Relaxed crystal structures

Ca2Sb2O7 (Fd-3m), relaxed in r2SCAN+rVV10:
{"group": "Fd-3m", "origin": 2, "cell": {"a": 10.317}, "sites": [["Ca", "16c", 0, 0, 0], ["Sb", "16d", 0.5, 0.5, 0.5], ["O", "8a", 0.125, 0.125, 0.125], ["O", "48f", 0.4267, 0.125, 0.125]]}

Ca2Ir2O7 (Fd-3m), relaxed in r2SCAN+rVV10:
{"group": "Fd-3m", "origin": 2, "cell": {"a": 10.16}, "sites": [["Ca", "16c", 0, 0, 0], ["Ir", "16d", 0.5, 0.5, 0.5], ["O", "8a", 0.125, 0.125, 0.125], ["O", "48f", 0.4274, 0.125, 0.125]]}

Hg2Ir2O7 (Fd-3m), relaxed in r2SCAN+rVV10:
{"group": "Fd-3m", "origin": 2, "cell": {"a": 10.176}, "sites": [["Hg", "16c", 0, 0, 0], ["Ir", "16d", 0.5, 0.5, 0.5], ["O", "8a", 0.125, 0.125, 0.125], ["O", "48f", 0.4282, 0.125, 0.125]]}

Cd2Ir2O7 (Fd-3m), relaxed in r2SCAN+rVV10:
{"group": "Fd-3m", "origin": 2, "cell": {"a": 10.089}, "sites": [["Cd", "16c", 0, 0, 0], ["Ir", "16d", 0.5, 0.5, 0.5], ["O", "8a", 0.125, 0.125, 0.125], ["O", "48f", 0.4249, 0.125, 0.125]]}

Hg2Sb2O7 (Fd-3m), relaxed in r2SCAN+rVV10:
{"group": "Fd-3m", "origin": 2, "cell": {"a": 10.365}, "sites": [["Hg", "16c", 0, 0, 0], ["Sb", "16d", 0.5, 0.5, 0.5], ["O", "8a", 0.125, 0.125, 0.125], ["O", "48f", 0.4298, 0.125, 0.125]]}

Y2Ir2O7 (Fd-3m), relaxed in r2SCAN+rVV10:
{"group": "Fd-3m", "origin": 2, "cell": {"a": 10.138}, "sites": [["Y", "16c", 0, 0, 0], ["Ir", "16d", 0.5, 0.5, 0.5], ["O", "8a", 0.125, 0.125, 0.125], ["O", "48f", 0.4125, 0.125, 0.125]]}

Hg2Sb2O7 (Fd-3m), relaxed in PBEsol:
{"group": "Fd-3m", "origin": 2, "cell": {"a": 10.408}, "sites": [["Hg", "16c", 0, 0, 0], ["Sb", "16d", 0.5, 0.5, 0.5], ["O", "8a", 0.125, 0.125, 0.125], ["O", "48f", 0.4282, 0.125, 0.125]]}
